Relaxed structures: Fm-3m Cu(100) on I-42d CuGaSe2(103)

9 cells of Cu(100) on 1 of CuGaSe2(103), with [01-3] along [010]; the film is strained by +1.8% and −3.7% in the plane and +1.4% along its normal. The learned potential PET-MAD placed the film on the substrate, for up to three pairs of terminations. DFT then relaxed up to 6 Å on each side of the interface, with the rest of the substrate held and the rest of the film rigid, and the same atoms of each slab alone.

The interface (Cu79Ga16Se32), relaxed in r2SCAN+rVV10:
127
Lattice="5.5943 0 0 -2.7971 10.0444 0 0 0 50.4" pbc="T T F"
Se 4.053 0.865 7.111
Se 1.378 7.05 7.954
Ga 2.309 9.265 8.202
Se 1.384 3.21 8.863
Ga 2.435 5.297 9.119
Cu 2.961 1.285 9.165
Se -1.388 9.44 9.678
Cu 0.094 7.519 9.949
Se -1.287 5.599 10.524
Ga 0.019 3.526 10.819
Se 4.153 1.66 11.233
Ga 2.824 9.808 11.624
Se 1.391 7.875 11.97
Cu 2.785 5.951 12.358
Se 1.42 4.018 12.771
Cu 2.797 2.091 13.155
Se 1.399 0.182 13.551
Ga 0 8.282 13.924
Se -1.42 6.355 14.308
Ga 0 4.428 14.692
Se 4.196 2.483 15.065
Cu 0 0.574 15.461
Se 1.42 8.691 15.845
Cu 2.797 6.765 16.229
Se 1.399 4.856 16.626
Ga 2.797 2.911 16.998
Se 1.377 0.984 17.383
Ga 0 9.101 17.767
Se -1.399 7.157 18.139
Cu 0 5.248 18.535
Se 4.217 3.321 18.92
Cu 0 1.394 19.304
Se 1.399 9.53 19.7
Ga 2.797 7.585 20.073
Se 1.377 5.658 20.457
Ga 2.797 3.731 20.841
Se 1.399 1.786 21.214
Cu 0 9.921 21.61
Se -1.377 7.995 21.994
Cu 0 6.068 22.379
Se 4.196 4.159 22.775
Ga 0 2.214 23.147
Se 4.174 0.287 23.532
Ga 2.797 8.405 23.916
Se 1.399 6.46 24.288
Cu 2.797 4.551 24.684
Se 1.42 2.624 25.069
Cu 2.797 0.697 25.453
Se -1.399 8.832 25.849
Ga 0.012 6.899 26.223
Se 4.197 4.957 26.568
Ga -0.002 3.041 26.991
Se 4.202 1.078 27.326
Cu 2.781 9.198 27.804
Se 1.44 7.263 28.115
Cu 2.84 5.371 28.456
Se 1.399 3.538 28.943
Ga 2.737 1.552 29.209
Se -1.295 9.556 29.618
Ga 0.295 7.731 30.278
Se -1.47 5.985 30.412
Cu 0.072 4.123 30.867
Cu 2.476 8.742 30.898
Se 4.359 1.906 30.958
Cu 3.061 6.925 32.513
Cu -0.313 5.869 32.612
Cu 0.91 8.102 32.596
Cu -1.279 9.224 32.572
Cu 4.938 0.293 32.694
Cu 2.739 1.401 32.69
Cu 0.624 2.547 32.711
Cu 3.986 3.658 32.666
Cu 1.801 4.719 32.651
Cu 1.07 0.83 34.418
Cu 0.111 4.224 34.439
Cu 3.527 5.326 34.409
Cu 1.367 6.434 34.395
Cu -0.807 7.541 34.371
Cu 2.622 8.625 34.363
Cu 0.425 9.745 34.421
Cu 4.48 1.965 34.487
Cu 2.301 3.087 34.453
Cu 4.949 0.261 36.205
Cu 2.764 1.39 36.229
Cu 0.593 2.525 36.228
Cu 4.004 3.653 36.225
Cu 1.826 4.766 36.234
Cu -0.344 5.89 36.219
Cu 3.075 6.99 36.202
Cu 0.901 8.093 36.215
Cu -1.274 9.198 36.227
Cu 1.055 0.846 38.017
Cu 4.474 1.962 38.017
Cu 2.299 3.078 38.017
Cu 0.123 4.194 38.017
Cu 3.542 5.31 38.017
Cu 1.366 6.426 38.017
Cu -0.809 7.542 38.017
Cu 2.609 8.658 38.017
Cu 0.434 9.774 38.017
Cu 4.941 0.288 39.796
Cu 2.765 1.405 39.796
Cu 0.59 2.521 39.796
Cu 4.009 3.637 39.796
Cu 1.833 4.753 39.796
Cu -0.343 5.869 39.796
Cu 3.076 6.985 39.796
Cu 0.901 8.101 39.796
Cu -1.275 9.217 39.796
Cu 1.053 0.845 41.596
Cu 4.472 1.961 41.596
Cu 2.297 3.077 41.596
Cu 0.121 4.193 41.596
Cu 3.54 5.309 41.596
Cu 1.364 6.425 41.596
Cu -0.811 7.541 41.596
Cu 2.607 8.657 41.596
Cu 0.432 9.773 41.596
Cu 4.939 0.286 43.34
Cu 2.764 1.402 43.34
Cu 0.588 2.518 43.34
Cu 4.007 3.634 43.34
Cu 1.831 4.75 43.34
Cu -0.344 5.866 43.34
Cu 3.074 6.982 43.34
Cu 0.899 8.098 43.34
Cu -1.277 9.214 43.34

The strained slab of Fm-3m Cu(100) alone (Cu63), relaxed in r2SCAN+rVV10:
63
Lattice="5.5943 0 0 -2.7971 10.0444 0 0 0 24" pbc="T T F"
Cu 4.94 0.288 6.675
Cu 2.766 1.406 6.677
Cu 0.591 2.526 6.675
Cu 4.006 3.636 6.677
Cu 1.834 4.758 6.677
Cu -0.344 5.868 6.677
Cu 3.076 6.988 6.678
Cu 0.9 8.1 6.676
Cu -1.274 9.219 6.676
Cu 1.058 0.85 8.421
Cu 4.477 1.965 8.422
Cu 2.3 3.083 8.424
Cu 0.122 4.196 8.423
Cu 3.541 5.313 8.426
Cu 1.367 6.429 8.423
Cu -0.809 7.546 8.423
Cu 2.611 8.662 8.423
Cu 0.435 9.777 8.422
Cu 4.943 0.293 10.222
Cu 2.768 1.407 10.221
Cu 0.592 2.524 10.222
Cu 4.011 3.639 10.223
Cu 1.833 4.755 10.223
Cu -0.342 5.872 10.223
Cu 3.077 6.989 10.222
Cu 0.902 8.105 10.223
Cu -1.273 9.222 10.222
Cu 1.058 0.85 12.002
Cu 4.477 1.966 12.002
Cu 2.301 3.082 12.002
Cu 0.126 4.198 12.002
Cu 3.544 5.314 12.002
Cu 1.369 6.43 12.002
Cu -0.807 7.546 12.002
Cu 2.612 8.662 12.002
Cu 0.437 9.778 12.002
Cu 4.944 0.292 13.781
Cu 2.768 1.408 13.781
Cu 0.593 2.524 13.781
Cu 4.011 3.64 13.781
Cu 1.836 4.756 13.781
Cu -0.34 5.872 13.781
Cu 3.079 6.989 13.781
Cu 0.903 8.105 13.781
Cu -1.272 9.221 13.781
Cu 1.056 0.849 15.581
Cu 4.475 1.965 15.581
Cu 2.299 3.081 15.581
Cu 0.124 4.197 15.581
Cu 3.542 5.313 15.581
Cu 1.367 6.429 15.581
Cu -0.809 7.545 15.581
Cu 2.61 8.661 15.581
Cu 0.434 9.777 15.581
Cu 4.942 0.29 17.325
Cu 2.766 1.406 17.325
Cu 0.591 2.522 17.325
Cu 4.009 3.638 17.325
Cu 1.834 4.754 17.325
Cu -0.342 5.87 17.325
Cu 3.077 6.986 17.325
Cu 0.902 8.102 17.325
Cu -1.274 9.218 17.325

The interface (Cu79Ga16Se32), relaxed in r2SCAN+rVV10:
127
Lattice="5.5943 0 0 -2.7971 10.0444 0 0 0 50.4" pbc="T T F"
Se -1.743 9.321 7.174
Se -1.509 5.571 7.813
Cu 2.649 0.664 7.885
Cu -0.469 7.651 8.281
Ga -0.432 3.937 8.983
Se 4.246 1.71 9.082
Ga 2.873 9.735 9.286
Se 1.408 7.808 9.715
Cu 3.032 5.923 9.928
Se 1.428 4.074 10.486
Cu 2.714 2.082 10.919
Se 1.384 0.133 11.298
Ga 0.028 8.256 11.644
Se -1.431 6.341 12.025
Ga 0 4.428 12.429
Se 4.196 2.483 12.802
Cu 0 0.574 13.198
Se 1.42 8.691 13.582
Cu 2.797 6.765 13.967
Se 1.399 4.856 14.363
Ga 2.797 2.911 14.735
Se 1.377 0.984 15.12
Ga 0 9.101 15.504
Se -1.399 7.157 15.876
Cu 0 5.248 16.273
Se 4.217 3.321 16.657
Cu 0 1.394 17.041
Se 1.399 9.53 17.437
Ga 2.797 7.585 17.81
Se 1.377 5.658 18.194
Ga 2.797 3.731 18.578
Se 1.399 1.786 18.951
Cu 0 9.921 19.347
Se -1.377 7.995 19.731
Cu 0 6.068 20.116
Se 4.196 4.159 20.512
Ga 0 2.214 20.884
Se 4.174 0.287 21.269
Ga 2.797 8.405 21.653
Se 1.399 6.46 22.025
Cu 2.797 4.551 22.422
Se 1.42 2.624 22.806
Cu 2.797 0.697 23.19
Se -1.399 8.832 23.586
Ga 0 6.888 23.959
Se 4.174 4.961 24.343
Ga 0 3.034 24.727
Se 4.196 1.089 25.1
Cu 2.797 9.225 25.496
Se 1.404 7.316 25.903
Cu 2.819 5.429 26.26
Se 1.449 3.49 26.607
Ga 2.765 1.499 27.01
Se -1.421 9.604 27.397
Ga 0.026 7.689 27.888
Se -1.447 5.816 28.205
Cu -0.069 3.911 28.368
Se 4.281 1.946 28.831
Cu 2.673 9.965 29.25
Se 1.381 8.086 29.877
Se 1.312 4.337 30.31
Ga 2.995 6.246 30.366
Ga 3.077 2.584 30.821
Se 1.627 0.355 30.893
Cu 0.312 5.257 32.452
Cu 1.603 7.536 32.453
Cu -0.554 8.668 32.498
Cu 3.459 0.891 32.633
Cu 1.232 2.024 32.635
Cu 4.654 3.088 32.623
Cu 2.565 4.3 32.564
Cu -1.779 6.483 32.557
Cu 2.808 9.796 32.569
Cu 2.048 5.918 34.326
Cu -0.096 7.006 34.276
Cu 3.314 8.122 34.329
Cu 1.145 9.211 34.312
Cu 1.75 0.293 34.394
Cu 5.151 1.42 34.389
Cu 2.968 2.583 34.399
Cu 0.8 3.688 34.357
Cu 4.238 4.815 34.358
Cu 3.769 6.47 36.145
Cu -0.571 8.665 36.139
Cu 3.453 0.866 36.151
Cu 1.275 1.995 36.157
Cu 4.695 3.121 36.165
Cu 2.519 4.254 36.157
Cu 0.346 5.361 36.15
Cu 1.598 7.568 36.152
Cu 2.837 9.787 36.162
Cu 1.747 0.321 37.95
Cu 5.166 1.437 37.95
Cu 2.991 2.553 37.95
Cu 0.815 3.669 37.95
Cu 4.234 4.785 37.95
Cu 2.058 5.901 37.95
Cu -0.117 7.017 37.95
Cu 3.301 8.133 37.95
Cu 1.126 9.249 37.95
Cu 3.457 0.879 39.73
Cu 1.282 1.995 39.73
Cu 4.701 3.111 39.73
Cu 2.525 4.228 39.73
Cu 0.349 5.344 39.73
Cu 3.768 6.46 39.73
Cu 1.593 7.576 39.73
Cu -0.583 8.692 39.73
Cu 2.836 9.808 39.73
Cu 1.745 0.32 41.529
Cu 5.164 1.436 41.529
Cu 2.989 2.552 41.529
Cu 0.813 3.668 41.529
Cu 4.232 4.784 41.529
Cu 2.056 5.9 41.529
Cu -0.119 7.016 41.529
Cu 3.299 8.132 41.529
Cu 1.124 9.248 41.529
Cu 3.456 0.877 43.274
Cu 1.28 1.993 43.274
Cu 4.699 3.109 43.274
Cu 2.523 4.225 43.274
Cu 0.348 5.341 43.274
Cu 3.766 6.457 43.274
Cu 1.591 7.573 43.274
Cu -0.585 8.689 43.274
Cu 2.834 9.805 43.274
